Relaxed structures from a DFT study of the aqueous equilibrium [Zn(H2O)6]²⁺ + C2H3N4⁻ ⇌ [Zn(C2H3N4)(H2O)5]⁺ + H2O; ligand, in any protonation state: 3-amino-1,2,4-triazole

They can include metastable forms and fragments. Learned potentials proposed many of the starting structures.

A dissolved species (2 C, 11 H, 4 N, 4 O and 1 Zn atoms, charge +1, singlet), relaxed in B3LYP-D4 in a continuum of water:
22
pbc="F F F"
Zn 1.081 -0.209 -0.14
C -1.454 -0.249 1.714
N -0.819 0.026 0.535
C -1.779 0.546 -0.257
N -1.593 0.989 -1.509
N -2.925 0.565 0.452
N -2.728 0.06 1.71
H -0.948 -0.684 2.574
H -2.396 1.223 -2.083
H -0.687 0.761 -1.952
O 2.563 -0.617 1.25
O 1.121 0.193 -2.034
O 1.667 1.892 0.328
O 0.898 -2.407 -0.221
H -3.841 0.893 0.151
H 2.943 -1.511 1.24
H 3.318 -0.005 1.247
H 1.173 -0.619 -2.557
H 1.245 2.513 -0.288
H 1.386 2.186 1.21
H 0.125 -2.682 -0.741
H 1.651 -2.864 -0.63

A dissolved species (2 C, 13 H, 4 N, 5 O and 1 Zn atoms, charge +1, singlet), relaxed in B3LYP-D4 in a continuum of water:
25
pbc="F F F"
Zn 0.452 -0.429 -0.632
C -1.85 2.516 0.999
N -1.646 1.92 2.198
C -0.961 0.818 1.857
N -0.482 -0.18 2.735
N -0.751 0.74 0.54
N -1.338 1.837 -0.023
H -2.384 3.458 0.87
H -0.297 0.21 3.661
H -1.175 -0.925 2.857
O 2.136 0.977 -0.537
O 1.317 -1.411 1.056
O -1.09 -1.94 -0.916
O -0.256 0.826 -2.281
O 1.572 -1.646 -1.981
H 2.984 0.565 -0.306
H 2.298 1.432 -1.379
H 0.776 -1.047 1.819
H 1.185 -2.372 1.072
H -1.062 -2.395 -1.773
H -1.989 -1.581 -0.845
H -0.822 1.428 -1.725
H -0.864 0.377 -2.89
H 1.858 -1.175 -2.781
H 2.388 -2.005 -1.594

A dissolved species (2 C, 9 H, 4 N, 3 O and 1 Zn atoms, charge +1, singlet), relaxed in B3LYP-D4 in a continuum of water:
19
pbc="F F F"
Zn 0.58 -0.964 0.83
C -0.51 1.779 1.459
N -0.36 0.772 0.538
C -0.966 1.237 -0.575
N -1.045 0.615 -1.762
N -1.441 2.464 -0.294
N -1.156 2.818 0.996
H -0.126 1.714 2.475
H -0.83 -0.38 -1.791
H -1.67 0.987 -2.471
O 0.58 -1.858 2.487
O -0.1 -2.091 -0.809
O 2.481 -0.618 0.064
H -1.955 3.089 -0.913
H 1.149 -2.64 2.46
H 0.585 -2.589 -1.287
H -0.802 -2.733 -0.61
H 2.515 -0.211 -0.818
H 3.071 -1.389 0.021

A dissolved species (2 C, 11 H, 4 N, 4 O and 1 Zn atoms, charge +1, singlet), relaxed in B3LYP-D4 in a continuum of water:
22
pbc="F F F"
Zn -0.376 0.058 -0.893
C -0.304 0.77 3.079
N 0.869 0.089 3.106
C 0.988 -0.33 1.84
N 2.043 -1.097 1.306
N -0.037 0.074 1.078
N -0.887 0.779 1.887
H -0.74 1.264 3.948
H 2.889 -0.993 1.869
H 1.806 -2.093 1.293
O -2.352 0.808 -0.378
O 1.618 -0.525 -1.346
O -0.107 1.713 -2.1
O -1.206 -1.532 -1.894
H 0.537 1.608 -2.821
H -2.158 1.027 0.572
H 1.718 -1.304 -1.916
H -2.099 -1.382 -2.248
H -0.903 2.097 -2.502
H 1.996 -0.779 -0.453
H -2.609 1.643 -0.8
H -0.684 -1.895 -2.629

A dissolved species with 12 outer waters (2 C, 35 H, 4 N, 16 O and 1 Zn atoms, charge +1, singlet), relaxed in B3LYP-D4 in a continuum of water:
58
pbc="F F F"
Zn 1.063 0.73 0.491
C -0.794 0.847 2.934
N -0.384 1.453 1.78
C -1.495 2.069 1.32
N -1.575 2.854 0.228
N -2.506 1.811 2.167
N -2.066 1.027 3.2
H -0.137 0.25 3.56
H -2.469 2.902 -0.258
H -0.729 2.921 -0.336
O 3.109 0.471 0.57
O 0.251 0.114 -1.188
O 1.358 2.787 -0.193
O 0.998 -1.137 1.619
H -3.504 2.072 2.053
H 3.298 -0.492 0.443
H 3.622 0.946 -0.139
H 0.588 -0.776 -1.403
H 1.816 2.928 -1.061
H 1.784 3.382 0.442
H 0.105 -1.547 1.492
H 1.665 -1.75 1.24
O -5.152 2.324 1.398
H -4.874 2.11 0.473
H -5.425 3.254 1.373
O 0.353 1.489 -3.396
H 0.477 0.852 -4.115
H 0.309 0.932 -2.546
O 3.101 -2.225 0.23
H 3.71 -2.982 0.391
H 2.556 -2.445 -0.562
O 1.214 -2.572 -1.712
H 0.554 -3.172 -1.279
H 1.351 -2.925 -2.603
O 2.45 2.943 -2.666
H 2.485 3.795 -3.126
H 1.698 2.424 -3.073
O -4.08 1.683 -1.035
H -3.448 0.919 -0.999
H -4.63 1.535 -1.818
O -3.163 -1.603 3.409
H -4.113 -1.62 3.218
H -2.93 -0.648 3.469
O -0.55 -4.1 -0.302
H -0.992 -3.435 0.283
H -1.267 -4.509 -0.809
O -1.54 -2.052 1.197
H -2.145 -1.975 1.973
H -1.896 -1.433 0.513
O 4.848 -4.297 0.775
H 4.398 -5.133 0.975
H 5.438 -4.511 0.035
O -2.278 -0.378 -0.858
H -1.296 -0.145 -1.016
H -2.509 -0.99 -1.573
O 4.515 1.745 -1.344
H 4.991 1.116 -1.907
H 3.841 2.163 -1.931

A dissolved species with 12 outer waters (2 C, 37 H, 4 N, 17 O and 1 Zn atoms, charge +1, singlet), relaxed in B3LYP-D4 in a continuum of water:
61
pbc="F F F"
Zn 0.079 0.174 0.117
C -3.198 1.763 2.149
N -2.334 1.823 3.186
C -1.177 1.41 2.63
N 0.024 1.274 3.313
N -1.319 1.096 1.34
N -2.637 1.346 1.022
H -4.251 2.039 2.217
H 0.814 1.674 2.8
H -0.02 1.633 4.265
O 1.476 1.7 0.678
O 0.987 -0.929 1.818
O -1.191 -1.535 -0.278
O -0.403 1.217 -1.717
O 1.532 -0.834 -1.192
H 2.399 1.608 0.34
H 1.161 2.607 0.434
H 0.731 -0.416 2.617
H 0.57 -1.825 1.9
H -0.908 -1.975 -1.117
H -2.12 -1.233 -0.453
H -0.972 2.006 -1.541
H -0.923 0.654 -2.346
H 1.906 -0.155 -1.802
H 2.295 -1.19 -0.7
O -2.665 2.638 5.8
H -2.553 2.365 4.845
H -2.448 3.582 5.813
O -1.861 -0.418 -3.319
H -1.916 -0.21 -4.264
H -1.322 -1.238 -3.25
O -0.167 -3.37 1.562
H -0.716 -2.881 0.912
H 0.598 -3.697 1.032
O 0.425 -5.159 -2.632
H 0.39 -5.597 -1.766
H 1.292 -5.401 -2.993
O -0.15 -2.465 -2.623
H 0.067 -3.427 -2.637
H 0.637 -2.005 -2.255
O 2.122 -4.017 0.095
H 1.885 -3.969 -0.845
H 2.643 -3.205 0.265
O -2.005 3.265 -0.927
H -2.474 2.675 -0.289
H -2.686 3.688 -1.471
O -3.553 -0.38 -0.951
H -3.154 -0.17 -1.816
H -3.305 0.363 -0.339
O 0.408 4.143 0.133
H 0.878 4.67 -0.53
H -0.467 3.945 -0.271
O 2.207 1.376 -2.645
H 2.278 1.315 -3.609
H 1.255 1.547 -2.455
O 3.427 -1.493 0.745
H 2.705 -1.253 1.373
H 4.189 -1.767 1.277
O 3.98 1.182 -0.344
H 3.604 1.193 -1.245
H 3.932 0.247 -0.057
